Relaxed surfaces of GeMgLa2O6 (R3)

Miller indices refer to the conventional cell with roughly a = 14.6 Å, c = 13.4 Å. A slab's termination, or an adsorbate's site, needn't be the most stable one. Unless it was free, the lattice is the bulk crystal's, which may come from another functional.

A (11-20) slab (14 Ge, 28 La, 14 Mg and 84 O atoms), relaxed in r2SCAN with the first 62 atoms held:
140
Lattice="9.5448 0 0 -3.31 11.8176 0 0 0 30.7051" pbc="T T F"
O 0.451 0.993 12.17
O 4.236 6.645 12.182
O 1.749 5.334 12.447
O -0.706 6.739 12.487
La 6.332 5.42 12.647
La -0.084 11.352 12.654
Mg 4.733 2.526 12.758
Mg -1.674 8.443 12.768
O -2.625 10.251 13.01
O 4.56 11.496 13
O 1.986 10.273 13.287
O -0.621 4.029 13.423
O 4.016 4.138 13.623
O 6.604 2.821 13.688
La 1.63 3.089 13.775
Mg 3.125 5.924 13.775
La 4.661 8.835 13.775
Ge 6.23 11.809 13.775
O 2.158 7.74 14.013
O -0.207 9.019 14.129
O 6.788 7.71 14.344
O 4.167 1.412 14.409
O 1.766 0.299 14.522
O 8.852 1.597 14.634
La -0.006 6.317 14.721
La 6.351 0.407 14.776
Ge 7.927 3.364 14.843
Ge 1.492 9.293 14.819
O 7.031 5.12 15.033
O 4.599 6.453 15.131
O 1.982 5.211 15.255
O 5.732 10.878 15.315
O 3.16 9.624 15.574
O 0.781 10.926 15.686
Ge 3.181 0.832 15.84
La 4.636 3.868 15.859
Ge 6.294 6.76 15.866
La -1.737 9.71 15.886
O 2.332 2.471 16.055
O -0.335 3.787 16.079
O 6.82 2.704 16.313
O 0.987 8.309 16.463
O -1.453 7.069 16.637
O 5.641 8.345 16.65
Mg 1.522 4.22 16.888
Mg 4.634 10.151 16.895
La 0.011 1.231 16.995
La 3.121 7.114 16.999
O 7.003 0.179 17.106
O 4.569 1.384 17.14
O 2.19 0.114 17.211
O 5.89 5.802 17.401
O 3.308 4.622 17.683
O 0.668 5.953 17.737
Ge 6.35 1.695 17.951
La 7.929 4.61 17.975
Ge -0.11 7.604 17.954
O -1.018 9.183 18.147
La 1.532 10.542 18.056
O 6.083 10.698 18.147
O 3.626 9.49 18.466
O 1.027 3.294 18.564
O 6.391 0.1 7.699
O -0.402 1.583 7.804
O 1.705 5.45 7.763
O 7.65 5.072 8.178
La -0.056 3.882 8.302
O 1.08 8.491 8.322
Ge 7.692 0.974 8.47
La 3.185 9.731 8.619
Ge 1.456 6.831 8.743
O -1.784 9.393 8.888
La 7.456 7.188 9.198
O 5.117 8.6 9.159
O 6.904 2.363 9.269
O 2.737 2.628 9.369
Mg -0.052 9.907 9.493
Mg 6.423 4.29 9.573
La 4.722 1.309 9.696
O 5.349 5.998 9.907
O 0.239 6.29 9.922
O 2.832 7.132 9.875
O 4.576 11.729 9.935
O 1.684 10.698 10.071
O 2.25 0.123 10.268
La 6.501 10.369 10.531
O 0.476 3.098 10.626
Ge 4.709 7.599 10.649
Ge 1.732 1.802 10.658
La 3.242 4.7 10.658
O 5.132 3.479 10.956
O 7.679 4.494 11.04
O 6.401 7.967 11.402
O 3.855 9.121 11.4
O -0.462 9.364 11.361
Mg -0.098 5.072 11.632
Mg 3.109 10.959 11.648
La 7.881 2.129 11.692
La 1.353 7.948 11.79
O 5.531 0.901 11.871
O 2.888 2.141 11.982
O 8.044 2.116 18.646
O 5.708 3.318 18.721
La 6.139 8.158 18.921
La 3.047 2.085 18.953
Mg 4.708 5.065 18.958
Mg -1.662 10.911 19.041
O 3.94 6.853 19.221
O 1.151 8.041 19.231
O -1.39 6.76 19.285
O 5.905 0.814 19.542
O 0.081 11.555 19.633
O 0.882 0.744 19.94
La 1.568 5.616 20.051
Mg 3.107 8.488 20.102
La 4.621 11.38 20.131
Mg -0.025 2.514 20.167
O -0.942 4.333 20.386
O 3.591 4.355 20.501
O 6.275 5.618 20.904
Ge -1.539 5.937 20.882
O 4.936 8.84 20.896
O -1.974 9.414 20.864
O 2.33 10.173 20.857
La 6.463 2.874 21.011
Mg 1.302 11.808 21.116
O 8.12 1.611 21.399
O 4.206 1.906 21.569
O 2.448 7.208 21.59
La 0.425 8.929 21.58
O 1.615 2.931 21.743
O -0.345 6.612 21.88
Ge 3.292 3.379 21.978
La 1.536 0.416 22.148
Ge 6.237 9.253 22.056
La 4.469 6.517 22.32
O 5.895 10.906 22.471
O 0.026 11.003 22.484
O 6.177 7.92 23.137
O 4.029 4.338 23.196

A (01-12) slab (14 Ge, 28 La, 14 Mg and 84 O atoms), relaxed in r2SCAN with the first 51 atoms held:
140
Lattice="9.5448 0 0 0 14.6218 0 0 0 27.3874" pbc="T T F"
La 1.326 12.538 11.574
O 5.614 0.352 11.734
O 0.706 0.152 11.844
Mg 2.979 4.191 11.948
Mg 7.757 11.509 11.926
O 5.265 8.076 12.048
O 0.331 7.799 12.07
La 9.422 3.03 12.338
La 4.619 10.422 12.316
O 9.543 10.714 12.328
O 4.428 2.939 12.495
Mg 6.199 2.096 12.748
O 8.671 5.4 12.723
O 4.077 5.771 12.675
Mg 1.436 9.424 12.762
O 3.721 13.364 12.826
O 8.217 13.142 12.917
O 7.984 1.328 13.04
La 3.022 1.128 13.126
La 7.806 8.432 13.149
O 2.905 8.086 13.293
O 2.58 10.996 13.507
Mg 9.36 0 13.63
Ge 4.575 7.311 13.606
O 6.77 3.875 13.729
O 6.903 10.66 13.659
O 2.038 3.98 13.794
O 6.346 6.564 13.914
La 1.386 6.31 14.022
La 6.229 13.676 14.023
O 1.289 13.266 14.158
O 5.529 1.288 14.445
O 0.926 1.593 14.35
Ge 7.761 5.246 14.447
O 0.564 9.161 14.534
Ge 2.984 12.531 14.466
O 5.031 8.916 14.608
La 4.591 4.091 14.845
La 9.356 11.398 14.819
O 4.782 11.76 14.775
O 9.149 3.946 14.998
O 8.747 6.677 15.026
O 3.887 6.452 15.211
Ge 1.385 3.135 15.309
Ge 6.125 10.443 15.31
O 3.478 14.053 15.416
O 8.393 14.384 15.446
La 7.628 2.096 15.731
O 3.08 2.386 15.656
O 7.451 9.239 15.8
La 2.874 9.41 15.752
O 5.961 4.96 7.712
O 8.627 11.174 7.905
O 3.999 11.466 7.955
O 2.928 5.662 8.145
La 7.744 6.522 8.111
La 2.982 13.46 8.31
O 7.425 8.598 8.528
O 2.318 9.067 8.542
O 7.637 13.566 8.457
O 2.616 1.886 8.618
Ge 4.573 5.373 8.619
Ge 9.165 12.686 8.632
O 6.684 1.853 8.659
O 8.704 4.316 8.737
La 6.215 11.589 8.84
O 0.77 14.047 8.867
La 1.603 3.874 9.016
O 1.528 11.596 9.1
Ge 7.837 2.916 9.34
Ge 3.079 10.516 9.298
O 5.115 13.84 9.288
O 0.398 7.076 9.41
O 5.157 6.772 9.567
La 9.404 9.635 9.568
La 4.626 1.88 9.797
O 4.717 9.775 9.861
O 9.221 1.994 9.964
O 4.186 4.271 10.022
Mg 1.424 0.986 10.148
La 2.862 7.595 10.109
Mg 6.183 8.446 10.134
O 8.759 12.292 10.362
O 7.692 6.651 10.64
O 3.531 12.079 10.558
O 3.159 0.083 10.689
La 7.833 14.556 10.664
O 7.067 3.199 10.961
Ge 9.435 6.433 11.018
O 2.357 9.764 11.003
Ge 4.581 13.533 11.04
O 7.352 9.721 11.08
O 1.975 2.649 11.243
O 1.295 5.303 11.202
O 5.976 12.358 11.421
La 6.072 5.243 11.574
O 7.167 11.917 15.98
Mg 4.53 1.072 16.098
O 6.904 4.958 16.058
O 2.403 11.779 16.134
Mg 9.315 8.322 16.167
O 1.807 4.771 16.326
La 1.164 14.619 16.286
O 1.623 7.443 16.426
La 6.043 7.098 16.511
O 6.078 14.384 16.718
O 0.687 2.273 16.84
O 5.573 2.536 16.898
Ge 2.964 6.24 16.99
O 5.278 10.322 16.97
Ge 7.775 13.634 17.174
O 4.316 5.061 17.26
O 0.405 9.939 17.345
La 4.644 12.615 17.274
O 9.411 12.698 17.281
O 3.938 7.803 17.548
La 9.153 5.088 17.73
Mg 1.496 11.502 17.876
O 8.338 0.514 18.032
La 7.729 10.552 18.036
Mg 5.988 4.259 18.059
O 3.79 0.574 18.219
O 7.721 3.141 18.315
O 8.929 7.664 18.373
La 2.838 3.487 18.462
O 6.785 5.982 18.512
O 6.856 12.682 18.501
O 2.152 6.046 18.616
Mg 4.619 9.345 18.553
O 2.858 10.159 18.616
Mg 9.394 2.121 18.676
La 1.542 8.243 18.846
La 6.145 1.466 18.887
O 2.477 12.924 18.952
O 0.72 3.798 19.194
Ge 2.498 14.596 19.19
O 6.376 9.117 19.321
Mg 7.321 7.494 19.404
O 4.897 3.175 19.501
O 1.39 1.11 19.697

A (10-11) slab (14 Ge, 28 La, 14 Mg and 84 O atoms), relaxed in r2SCAN with the first 78 atoms held:
140
Lattice="9.5448 0 0 -1.655 9.4002 0 0 0 34.468" pbc="T T F"
O -0.978 7.208 12.069
La 4.677 2.312 12.22
O 3.51 7.154 12.413
Ge 3.04 5.246 12.657
O 2.581 3.444 12.88
La 1.326 8.239 13.032
O 7.184 3.266 13.146
O 5.9 8.016 13.107
Mg 1.47 1.752 13.321
O 4.735 4.881 13.397
O 5.376 0.268 13.487
La -0.262 4.703 13.638
O 0.327 0.153 13.697
Mg 7.757 7.66 13.953
La 7.884 1.263 14.222
O 7.262 5.775 14.286
O 2.377 5.631 14.353
O 2.944 1.03 14.585
Mg 6.215 4.119 14.648
O -0.002 7.294 14.765
O 0.503 2.709 14.883
La 4.619 7.06 14.939
O 5.133 2.432 15.068
Ge 4.639 0.651 15.286
O 2.58 8.255 15.505
La 3.006 3.582 15.585
O 6.903 8.089 15.834
Mg 1.436 6.564 15.914
O 6.437 0.246 16.011
O 7.683 3.422 15.951
O 5.265 5.067 16.206
La -0.189 9.393 16.273
O 0.331 4.866 16.397
Ge -0.163 3.058 16.598
La 7.806 6.036 16.838
O 8.877 1.161 16.866
O 3.986 1.038 17.011
O 2.905 5.857 17.168
O 1.505 2.679 17.33
Ge 6.125 8.958 17.254
O 0.564 7.473 17.457
La 6.152 2.49 17.593
O 5.031 7.329 17.668
Ge 4.575 5.451 17.898
O 4.077 3.668 18.142
La 2.874 8.432 18.248
O 8.671 3.41 18.413
O 7.451 8.33 18.393
O 6.872 0.4 18.604
Mg 2.979 1.982 18.57
O 6.346 5.064 18.607
La 1.386 4.934 18.851
O 1.971 0.345 19.043
Mg -0.232 7.835 19.23
O -0.798 5.85 19.402
La -0.123 1.325 19.603
O 3.887 5.792 19.687
O 4.428 1.353 19.783
Ge 7.761 4.374 19.85
O 1.639 7.297 20.044
O 2.038 2.979 20.138
O 6.77 2.856 20.154
La 6.21 7.398 20.308
Mg 6.199 0.856 20.509
O 3.959 8.263 20.817
La 4.591 3.726 20.886
O -0.949 8.176 21.028
O -0.396 3.709 21.097
O 7.984 0.442 21.219
Ge 2.962 6.741 21.192
O 6.912 5.236 21.26
La 3.022 0.34 21.411
O 1.855 5.182 21.604
Ge 1.385 3.274 21.848
O 0.926 1.472 22.071
La -0.329 6.267 22.223
O 5.529 1.294 22.337
O 4.245 6.045 22.299
O 6.027 3.074 7.919
Ge -0.049 1.231 8.075
O 4.399 8.152 8.29
La 7.668 4.477 8.51
O 5.533 5.753 8.719
O 6.759 9.162 8.745
Ge 5.986 7.497 8.939
La 6.241 1.13 9.042
O 1.254 1.07 9.329
O 8.513 2.375 9.282
Mg 4.765 3.904 9.302
O 0.808 5.409 9.261
O 7.774 6.782 9.465
O 3.802 2.259 9.814
La 2.956 6.91 9.775
Mg 2.999 0.471 10.084
O 0.833 7.902 10.276
La 1.495 3.362 10.463
Ge -0.163 6.367 10.533
O 6.173 3.502 10.607
O 5.483 7.656 10.671
O 3.658 4.904 10.85
O 3.251 9.245 10.796
O 8.532 4.78 11.043
La 7.897 9.348 11.134
Mg 7.875 2.825 11.322
O 7.223 0.843 11.569
La 6.345 5.68 11.785
O 2.417 0.806 11.881
O 1.329 5.697 11.941
O 0.096 2.371 12.008
Ge 4.593 8.709 12.005
O 3.084 2.828 22.521
O 1.936 7.646 22.548
Mg 7.72 9.193 22.522
La 7.629 2.737 22.799
O 6.616 7.577 23.028
Mg 6.074 5.675 23.132
O 5.489 3.775 23.361
O 0.775 3.668 23.6
La 4.522 8.714 23.702
O 7.831 5.032 23.844
O 8.516 0.878 23.914
O -0.325 8.483 23.927
Mg 4.526 2.118 23.96
O 3.508 0.373 24.175
La 3.044 5.106 24.227
Ge 1.418 7.971 24.301
O 0.745 6.27 24.656
La 1.483 1.628 24.781
O 5.34 5.899 25.026
O 2.966 7.498 25.033
O 6.299 1.75 25.104
Mg -0.337 4.667 25.18
O 3.367 3.139 25.338
La 7.487 7.469 25.477
Ge 8.023 1.109 25.639
O 8.521 2.867 25.78
La 6.258 4.033 25.93
O 5.619 8.871 25.865
O 0.078 0.472 26.296
O 7.889 5.505 26.523

A (02-21) slab (14 Ge, 28 La, 14 Mg and 84 O atoms), relaxed in r2SCAN with the first 51 atoms held:
140
Lattice="12.2724 0 0 -3.5619 11.7441 0 0 0 27.0468" pbc="T T F"
Mg 9.725 3.143 11.525
O -0.606 3.59 11.505
O 7.737 2.655 11.587
La -2.453 9.676 11.725
O 3.737 9.99 11.723
O 5.256 3.516 11.892
Mg 1.156 4.369 11.95
O 9.357 5.133 12.017
O 7.199 10.487 12.04
La 1.182 10.838 12.218
O 6.871 5.99 12.264
Mg 4.862 5.497 12.353
O 2.902 5.108 12.467
La 8.437 0.217 12.576
O 2.525 0.431 12.627
O 0.235 6.059 12.716
O 4.483 7.43 12.705
O 5.932 1.123 12.782
Ge 8.547 6.666 12.756
La -0.056 1.438 12.9
Ge -0.057 7.815 13.147
O 1.75 8.243 13.081
La 3.511 2.484 13.307
O -1.962 7.397 13.282
O 9.84 2.756 13.542
Mg 3.653 9.002 13.542
O -0.481 9.567 13.505
O 7.735 8.278 13.575
O 0.935 3.476 13.849
La 7.251 3.725 13.762
O -3.155 10.653 13.838
O 5.552 9.809 13.985
Ge 7.352 10.181 13.965
La -1.321 4.853 14.143
O 10.533 0.361 14.386
O 4.973 5.118 14.386
O 8.415 5.809 14.403
O 2.895 10.614 14.401
Mg -1.271 11.311 14.391
La 2.474 6.089 14.544
Mg 6.008 0.762 14.832
O 8.005 1.247 14.755
O 4.106 0.217 14.906
La 6.008 7.255 15.073
O 0.1 7.462 15.089
O 1.473 1.308 15.234
Ge 9.691 1.915 15.202
O 5.594 2.713 15.293
O 3.558 8.067 15.302
O 3.034 3.506 15.544
La -2.535 8.388 15.523
O -0.075 10.162 7.787
Mg 10.084 4.741 7.942
O -0.388 5.237 8.053
O 2.963 6.136 8.134
O 1.785 3.739 8.158
O 3.512 11.114 8.218
La -2.388 10.921 8.281
Ge 1.354 5.477 8.392
La 4.824 0.123 8.571
O 11.118 0.542 8.639
O 2.223 1.037 8.681
Mg 4.684 6.946 8.698
La 8.681 1.179 8.915
O 9.074 5.987 8.863
O 9.801 3.211 9.023
O 0.736 7.55 9.036
O 6.615 7.213 9.099
O -1.841 8.546 9.113
Mg 8.507 7.862 9.183
Ge -0.092 9.096 9.263
La 0.074 2.604 9.373
O 6.123 2.884 9.363
O 4.095 8.539 9.598
La 3.613 3.748 9.734
O 8.174 9.84 9.669
Ge 3.671 10.277 9.849
La 7.216 5.054 10.046
O 1.769 9.954 9.98
O 5.592 10.782 9.973
O 1.265 5.329 10.196
O 4.734 5.714 10.265
O -0.695 10.595 10.284
Ge 7.378 11.382 10.278
La -1.197 6.267 10.406
O 6.949 0.484 10.461
O 4.398 1.268 10.623
Mg 2.415 0.819 10.692
O 0.389 0.296 10.792
La 2.415 7.339 10.899
O 10.163 1.178 11.105
Ge 6.062 2.024 11.076
O 2.009 2.711 11.188
O 8.685 7.591 11.185
La 6.047 8.428 11.193
O -0.258 8.216 11.333
Ge 1.058 3.066 15.602
La 1.138 9.611 15.668
O 11.428 2.627 15.764
O 7.452 9.79 15.852
Ge 4.818 4.187 16.036
O 0.706 4.962 15.964
O 8.967 3.408 16.093
O -1.471 10.281 16.084
La 4.798 10.664 16.097
O 6.572 4.89 16.427
Mg 8.545 5.349 16.382
O -1.775 5.936 16.426
La 0.072 0.15 16.85
O 6.312 0.354 16.79
O 9.538 0.93 16.83
O 4.084 5.731 16.913
Ge -0.029 6.548 16.878
La 3.458 1.219 17.015
O 8.003 7.201 17.078
Mg 3.552 7.78 17.225
O 1.721 6.952 17.282
O 1.204 2.853 17.413
O 5.547 7.961 17.563
O -0.779 8.066 17.581
La 7.092 2.381 17.695
Mg 7.269 9.085 17.738
O 3.198 9.665 17.737
O 4.748 3.379 17.784
La 10.752 3.546 17.947
O 0.684 10.682 17.922
La 2.184 4.751 18.033
Mg -1.237 10.055 18.05
O 1.854 0.22 18.162
La 6.271 5.958 18.34
Ge 2.35 11.107 18.281
O 9.174 9.206 18.431
O 8.531 5.027 18.545
O -0.219 5.479 18.497
O 6.238 10.69 18.508
Ge 9.837 0.665 18.657
O 11.427 1.374 18.753
La 9.796 7.046 18.768
O 8.862 1.998 19.198
O 6.249 0.61 19.386
